Relaxed structures: Pb(111) on MoN(10−11) (δ-MoN structure)

The metal film is strained to fit the substrate, and the learned potential PET-MAD placed it. DFT then relaxed the substrate's upper half and the film's two nearest planes, with the rest of the film rigid.

The strained film alone (52 Pb atoms), relaxed in r2SCAN+rVV10:
52
Lattice="-2.0401 5.3475 0 -22.0446 -5.3475 0 0 0 32.3454" pbc="T T F"
Pb -21.127 -3.767 17.948
Pb -14.648 -1.298 17.935
Pb -5.559 -0.897 17.92
Pb -20.514 -0.449 17.902
Pb -11.384 -0.087 17.937
Pb -2.316 0.341 17.939
Pb -17.276 0.767 17.913
Pb -8.17 1.159 17.928
Pb -14.047 1.956 17.899
Pb -4.931 2.403 17.898
Pb -10.812 3.208 17.91
Pb -1.683 3.646 17.929
Pb -17.874 -2.508 17.957
Pb -19.096 -4.068 20.717
Pb -15.865 -2.806 20.738
Pb -21.73 -2.012 20.721
Pb -12.637 -1.592 20.714
Pb -18.505 -0.763 20.721
Pb -9.407 -0.348 20.737
Pb -0.292 0.046 20.726
Pb -15.267 0.48 20.713
Pb -6.159 0.872 20.713
Pb -12.052 1.701 20.708
Pb -2.926 2.103 20.694
Pb -8.819 2.937 20.727
Pb -5.566 4.165 20.689
Pb -13.917 -3.097 23.755
Pb -19.789 -2.274 23.755
Pb -10.683 -1.863 23.755
Pb -16.554 -1.04 23.755
Pb -7.448 -0.629 23.755
Pb -22.426 -0.217 23.755
Pb -13.32 0.194 23.755
Pb -4.214 0.605 23.755
Pb -19.192 1.017 23.755
Pb -10.085 1.428 23.755
Pb -0.979 1.84 23.755
Pb -6.851 2.662 23.755
Pb -3.616 3.896 23.755
Pb -21.066 -3.782 26.615
Pb -17.832 -2.548 26.615
Pb -14.597 -1.314 26.615
Pb -5.491 -0.903 26.615
Pb -20.469 -0.492 26.615
Pb -11.363 -0.08 26.615
Pb -2.256 0.331 26.615
Pb -17.235 0.742 26.615
Pb -8.128 1.154 26.615
Pb -14 1.977 26.615
Pb -4.894 2.388 26.615
Pb -10.765 3.211 26.615
Pb -1.659 3.622 26.615

The substrate's slab alone (72 Mo and 72 N atoms), relaxed in r2SCAN+rVV10:
144
Lattice="-2.0401 5.3475 0 -22.0446 -5.3475 0 0 0 32.3454" pbc="T T F"
N -18.041 -3.822 5.521
N -19.047 -1.142 5.5
N -11.019 -1.142 5.5
N -12.053 1.526 5.521
N -4.025 1.526 5.521
N -5.031 4.206 5.5
Mo -15.957 -3.026 5.948
Mo -9.969 2.321 5.948
Mo -1.941 2.321 5.948
N -20.982 -4.945 6.04
Mo -19.873 -2.978 5.959
N -22.014 -2.271 6.035
N -13.986 -2.271 6.035
Mo -16.994 -0.358 5.964
Mo -8.965 -0.358 5.964
Mo -20.888 -0.323 5.96
Mo -12.859 -0.323 5.96
Mo -4.831 -0.323 5.96
N -14.994 0.403 6.04
N -6.966 0.403 6.04
Mo -13.884 2.369 5.959
Mo -5.856 2.369 5.959
N -7.997 3.076 6.035
Mo -2.977 4.99 5.964
N -17.017 -1.918 7.401
N -8.989 -1.918 7.401
N -18.054 0.79 7.403
N -10.025 0.79 7.403
N -1.997 0.79 7.403
N -3 3.429 7.401
Mo -22.046 -3.837 7.502
Mo -23.078 -1.127 7.509
Mo -15.05 -1.127 7.509
Mo -7.021 -1.127 7.509
Mo -16.058 1.51 7.502
Mo -8.029 1.51 7.502
Mo -18.065 -3.823 7.6
Mo -19.089 -1.164 7.582
Mo -11.061 -1.164 7.582
Mo -12.077 1.525 7.6
Mo -4.049 1.525 7.6
Mo -5.073 4.184 7.582
N -20.023 -3.05 8.037
N -21.04 -0.368 8.037
N -13.011 -0.368 8.037
N -4.983 -0.368 8.037
N -14.035 2.297 8.037
N -6.006 2.297 8.037
N -22.822 -2.587 9.15
N -14.793 -2.587 9.15
N -8.805 2.761 9.15
N -21.898 -5.287 9.165
N -15.91 0.061 9.165
N -7.881 0.061 9.165
Mo -19.836 -4.519 9.644
Mo -16.8 -1.941 9.602
Mo -8.772 -1.941 9.602
Mo -13.848 0.828 9.644
Mo -5.819 0.828 9.644
Mo -17.904 0.952 9.602
Mo -9.876 0.952 9.602
Mo -1.848 0.952 9.602
Mo -2.784 3.406 9.602
Mo -20.815 -1.815 9.653
Mo -12.786 -1.815 9.653
Mo -6.798 3.532 9.653
N -18.793 -1.044 9.768
N -10.764 -1.044 9.768
N -4.776 4.303 9.768
N -17.898 -3.765 9.885
N -11.91 1.582 9.885
N -3.882 1.582 9.885
N -20.903 -3.374 11.138
N -21.966 -0.739 11.13
N -13.938 -0.739 11.13
N -5.91 -0.739 11.13
N -14.915 1.973 11.138
N -6.886 1.973 11.138
Mo -21.975 -5.256 11.299
Mo -22.937 -2.703 11.315
Mo -14.908 -2.703 11.315
Mo -18.941 -2.55 11.314
Mo -10.913 -2.55 11.314
Mo -19.926 -0.024 11.309
Mo -11.897 -0.024 11.309
Mo -3.869 -0.024 11.309
Mo -15.986 0.092 11.299
Mo -7.958 0.091 11.299
Mo -8.92 2.645 11.315
Mo -4.924 2.797 11.314
N -16.875 -1.857 11.768
N -8.847 -1.857 11.768
N -17.962 0.804 11.78
N -9.934 0.804 11.78
N -1.905 0.804 11.78
N -2.859 3.491 11.768
N -18.718 -4.082 12.884
N -19.765 -1.419 12.942
N -11.737 -1.419 12.942
N -12.73 1.266 12.884
N -4.702 1.266 12.884
N -5.749 3.929 12.942
Mo -20.674 -3.339 13.354
Mo -17.728 -0.651 13.428
Mo -9.7 -0.651 13.428
Mo -21.725 -0.593 13.35
Mo -13.697 -0.593 13.35
Mo -5.669 -0.593 13.35
Mo -14.685 2.009 13.354
Mo -6.657 2.009 13.354
Mo -3.712 4.696 13.428
N -21.745 -5.228 13.521
Mo -16.704 -3.313 13.452
N -22.739 -2.567 13.526
N -14.711 -2.567 13.526
N -15.756 0.119 13.521
N -7.728 0.119 13.521
Mo -10.716 2.034 13.452
Mo -2.688 2.034 13.452
N -8.722 2.78 13.526
N -17.772 -2.186 14.896
N -9.744 -2.186 14.896
N -18.788 0.477 14.902
N -10.759 0.477 14.902
N -2.731 0.477 14.902
N -3.756 3.162 14.896
Mo -18.894 -4.16 14.986
Mo -19.915 -1.473 14.986
Mo -11.886 -1.473 14.986
Mo -15.778 -1.439 14.967
Mo -7.75 -1.439 14.967
Mo -16.805 1.247 14.98
Mo -12.906 1.188 14.986
Mo -8.777 1.247 14.98
Mo -4.878 1.188 14.986
Mo -0.749 1.247 14.98
Mo -5.898 3.874 14.986
Mo -1.762 3.909 14.967
N -20.726 -3.325 15.435
N -21.758 -0.647 15.433
N -13.729 -0.647 15.433
N -5.701 -0.647 15.433
N -14.738 2.022 15.435
N -6.71 2.022 15.435

The strained film alone (52 Pb atoms), relaxed in r2SCAN+rVV10:
52
Lattice="-2.0401 5.3475 0 -22.0446 -5.3475 0 0 0 32.3454" pbc="T T F"
Pb -20.955 -3.661 17.625
Pb -17.72 -2.427 17.625
Pb -8.614 -2.016 17.625
Pb -14.486 -1.193 17.625
Pb -5.379 -0.782 17.625
Pb -20.358 -0.371 17.625
Pb -11.251 0.041 17.625
Pb -2.145 0.452 17.625
Pb -17.123 0.863 17.625
Pb -8.016 1.275 17.625
Pb -13.888 2.098 17.625
Pb -4.782 2.509 17.625
Pb -1.547 3.743 17.625
Pb -18.991 -3.903 20.405
Pb -15.757 -2.669 20.404
Pb -21.629 -1.847 20.405
Pb -12.522 -1.435 20.405
Pb -18.394 -0.613 20.405
Pb -9.288 -0.201 20.405
Pb -0.181 0.21 20.405
Pb -15.16 0.621 20.405
Pb -6.053 1.033 20.405
Pb -11.925 1.855 20.404
Pb -2.819 2.267 20.405
Pb -8.69 3.089 20.405
Pb -5.456 4.323 20.405
Pb -13.81 -2.923 23.429
Pb -19.682 -2.1 23.429
Pb -10.575 -1.689 23.429
Pb -16.447 -0.866 23.429
Pb -7.341 -0.455 23.429
Pb -22.319 -0.044 23.429
Pb -13.213 0.368 23.429
Pb -4.106 0.779 23.429
Pb -19.085 1.19 23.429
Pb -9.978 1.602 23.429
Pb -0.872 2.013 23.429
Pb -6.744 2.836 23.429
Pb -3.509 4.07 23.429
Pb -20.959 -3.609 26.289
Pb -17.725 -2.375 26.289
Pb -8.618 -1.963 26.289
Pb -14.49 -1.141 26.289
Pb -5.384 -0.729 26.289
Pb -20.362 -0.318 26.289
Pb -11.255 0.093 26.289
Pb -2.149 0.505 26.289
Pb -17.127 0.916 26.289
Pb -8.021 1.328 26.289
Pb -13.893 2.15 26.289
Pb -4.786 2.561 26.289
Pb -1.552 3.796 26.289
